Relaxed structures from a DFT study of the coincidence interface of tetragonal WSi2(110) with Ti-terminated TiN(111)

They can include metastable forms and reference structures, such as a clean host or a free molecule. Learned potentials proposed many of the starting structures, and made any amorphous part.

A slab (N27Si48Ti36W24), relaxed in r2SCAN with the first 30 atoms held:
135
Lattice="9.0291 0 0 4.4596 7.8509 0 0 0 34.2272" pbc="T T F"
N 10.405 6.061 15.045
N 1.393 0.815 15.112
N 4.409 0.815 15.114
N 7.416 0.819 15.119
N 2.883 3.438 15.114
N 5.902 3.44 15.109
N 8.902 3.415 15.053
N 4.371 6.05 15.119
N 7.362 6.061 15.053
Ti 8.887 5.177 16.013
Ti 10.403 2.574 16.224
Ti 7.372 7.781 16.224
Ti 4.415 2.574 16.316
Ti 7.415 2.587 16.267
Ti 5.908 5.177 16.267
Ti 11.872 5.18 16.26
Ti 10.364 7.771 16.26
Ti 13.375 7.789 16.343
Si 8.938 2.495 18.477
Si 11.162 3.832 18.502
Si 6.611 3.853 18.507
Si 6.58 6.546 18.477
Si 11.195 6.52 18.481
Si 8.841 7.819 18.502
W 2.152 1.257 18.647
W 6.651 1.257 18.625
W 4.374 5.169 18.625
W 8.888 5.178 18.568
Si 4.374 2.55 18.786
Si 13.404 7.806 18.807
Si 9.003 0.133 6.042
Si 8.701 5.206 6.202
W 8.612 2.61 6.787
W 3.881 3.33 6.824
Si 6.463 4.045 6.806
Si 10.585 3.984 6.829
W 11.124 6.389 6.791
W 6.831 6.754 6.832
Si 1.902 1.43 6.878
Si 4.523 5.762 6.91
Si 4.352 0.787 6.968
Si 6.884 0.953 6.997
Ti 8.902 5.151 8.925
Ti 13.377 7.814 8.893
Ti 11.917 5.163 8.997
Ti 4.395 2.547 9.141
Ti 7.397 2.556 9.087
Ti 10.39 2.593 9.121
Ti 5.872 5.213 9.1
Ti 7.352 7.803 9.096
Ti 10.382 7.76 9.101
N 2.893 1.72 10.249
N 8.904 1.68 10.214
N 7.398 4.322 10.182
N 10.406 4.329 10.192
N 5.852 6.944 10.226
N 8.872 6.9 10.176
N 11.913 6.924 10.206
N 5.912 1.672 10.265
N 4.397 4.306 10.262
Ti 1.395 0.815 11.414
Ti 4.406 0.808 11.441
Ti 7.431 0.821 11.414
Ti 5.92 3.432 11.432
Ti 2.878 3.457 11.43
Ti 8.896 3.458 11.381
Ti 7.397 6.042 11.387
Ti 10.383 6.025 11.372
Ti 4.365 6.064 11.419
N 8.894 5.181 12.625
N 7.41 2.549 12.658
N 4.4 2.563 12.675
N 10.412 2.555 12.653
N 5.87 5.185 12.651
N 11.913 5.194 12.655
N 7.355 7.803 12.653
N 10.391 7.796 12.65
N 13.388 7.797 12.656
Ti 2.906 1.695 13.936
Ti 5.901 1.691 13.947
Ti 8.917 1.693 13.895
Ti 4.382 4.302 13.943
Ti 7.374 4.294 13.86
Ti 10.423 4.304 13.857
Ti 5.877 6.927 13.891
Ti 8.881 6.944 13.857
Ti 11.881 6.918 13.897
Si 5.532 0.594 20.841
Si 7.783 1.911 20.84
W 10.028 3.218 20.838
Si 3.245 4.524 20.841
Si 7.77 4.527 20.801
Si 5.502 5.83 20.84
Si 10.008 5.83 20.799
W 7.747 7.137 20.838
Si 1.035 0.607 20.906
Si 3.255 1.899 20.898
W 5.53 3.223 20.87
W 12.245 7.132 20.874
W 2.143 1.252 23.129
W 6.658 1.252 23.116
Si 4.398 2.564 23.139
Si 8.907 2.568 23.121
Si 6.645 3.872 23.134
Si 11.147 3.871 23.118
W 4.373 5.177 23.116
W 8.888 5.178 23.109
Si 6.628 6.483 23.121
Si 11.13 6.483 23.137
Si 8.868 7.787 23.118
Si 13.377 7.791 23.139
Si 1.025 0.601 25.422
Si 5.541 0.602 25.415
Si 3.261 1.903 25.422
Si 7.774 1.902 25.415
W 5.517 3.216 25.37
W 10.03 3.214 25.366
Si 3.256 4.528 25.415
Si 7.774 4.529 25.412
Si 5.489 5.827 25.415
Si 10.001 5.826 25.413
W 7.745 7.141 25.366
W 12.258 7.139 25.37
W 6.657 1.252 27.549
W 4.373 5.177 27.549
W 8.888 5.178 27.547
W 2.143 1.252 27.551
Si 4.43 2.583 27.704
Si 8.944 2.583 27.698
Si 6.604 3.848 27.702
Si 11.116 3.847 27.699
Si 6.659 6.508 27.698
Si 11.171 6.507 27.703
Si 8.832 7.772 27.699
Si 13.345 7.772 27.703
